Relaxed surfaces of CoTc3 (Pmm2)

Miller indices refer to the conventional cell with roughly a = 5.3 Å, b = 4.3 Å, c = 9.2 Å. A slab's termination, or an adsorbate's site, needn't be the most stable one. Unless it was free, the lattice is the bulk crystal's, which may come from another functional.

A (010) slab with N added as an adsorbate (Co8NTc24, net moment 0.5 μB), relaxed in RPBE with the first 16 atoms held:
33
Lattice="5.4008 0 0 0 9.3698 0 0 0 20.9032" pbc="T T F"
Co 0 0.764 6.099
Co 2.7 0.812 6.088
Tc 1.317 3.061 6.083
Tc 4.083 3.061 6.083
Co 0 5.464 6.077
Tc 2.7 5.493 6.063
Tc 1.331 7.845 6.096
Tc 4.07 7.845 6.096
Tc 1.313 1.476 8.124
Tc 4.088 1.476 8.124
Tc 0 3.94 8.124
Tc 2.7 3.896 8.124
Tc 1.313 6.289 8.124
Tc 4.088 6.289 8.124
Co 0 8.633 8.124
Tc 2.7 8.583 8.124
Co 0.02 0.762 10.312
Co 2.691 0.797 10.311
Tc 1.328 3.057 10.344
Tc 4.057 3.083 10.385
Co 5.396 5.45 10.371
Tc 2.709 5.473 10.384
Tc 1.344 7.827 10.351
Tc 4.055 7.834 10.361
Tc 1.343 1.43 12.318
Tc 4.097 1.431 12.39
Tc 1.338 6.303 12.4
Tc 4.062 6.328 12.409
Co 0.008 8.606 12.354
Tc 2.687 8.562 12.397
Tc 0.036 3.925 12.451
Tc 2.668 3.866 12.526
N 4.107 2.989 13.538

A (010) slab with N added as an adsorbate (Co8NTc24, net moment 2.6 μB), relaxed in RPBE with the first 16 atoms held:
33
Lattice="5.4008 0 0 0 9.3698 0 0 0 20.9032" pbc="T T F"
Tc 2.7 3.884 5.966
Tc 1.318 1.503 6.114
Tc 4.083 1.503 6.114
Tc 0 3.934 6.075
Tc 1.33 6.297 6.078
Tc 4.071 6.297 6.078
Co 0 8.628 6.097
Tc 2.7 8.58 6.075
Co 0 0.754 8.124
Co 2.7 0.816 8.124
Tc 1.323 3.059 8.124
Tc 4.078 3.059 8.124
Co 0 5.453 8.124
Tc 2.7 5.495 8.124
Tc 1.334 7.842 8.124
Tc 4.066 7.842 8.124
Co 0 8.627 10.294
Tc 2.701 8.595 10.301
Tc 1.325 1.504 10.352
Tc 4.077 1.504 10.352
Tc 0 3.945 10.409
Tc 2.7 3.913 10.406
Tc 1.302 6.281 10.363
Tc 4.099 6.28 10.364
Co 0.001 0.761 12.326
Tc 1.315 7.873 12.335
Tc 4.089 7.873 12.335
Co 2.701 0.743 12.354
Co 0.002 5.539 12.401
Tc 1.28 3.017 12.477
Tc 4.123 3.017 12.479
Tc 2.703 5.53 12.49
N 2.701 3.904 13.505

A (010) slab with N added as an adsorbate (Co8NTc24, net moment 0.7 μB), relaxed in RPBE with the first 16 atoms held:
33
Lattice="5.4008 0 0 0 9.3698 0 0 0 20.9032" pbc="T T F"
Tc 2.7 3.884 5.966
Tc 1.318 1.503 6.114
Tc 4.083 1.503 6.114
Tc 0 3.934 6.075
Tc 1.33 6.297 6.078
Tc 4.071 6.297 6.078
Co 0 8.628 6.097
Tc 2.7 8.58 6.075
Co 0 0.754 8.124
Co 2.7 0.816 8.124
Tc 1.323 3.059 8.124
Tc 4.078 3.059 8.124
Co 0 5.453 8.124
Tc 2.7 5.495 8.124
Tc 1.334 7.842 8.124
Tc 4.066 7.842 8.124
Co 0 8.608 10.32
Tc 2.7 8.597 10.314
Tc 1.32 1.505 10.382
Tc 4.081 1.505 10.382
Tc 0 3.938 10.392
Tc 2.7 3.897 10.366
Tc 1.329 6.272 10.37
Tc 4.072 6.271 10.37
Co 0 0.821 12.353
Co 2.7 0.839 12.441
Tc 1.309 3.07 12.412
Tc 4.091 3.07 12.412
Tc 2.7 5.429 12.394
Co 0 5.493 12.384
Tc 1.289 7.853 12.421
Tc 4.111 7.853 12.421
N 2.7 8.672 13.436
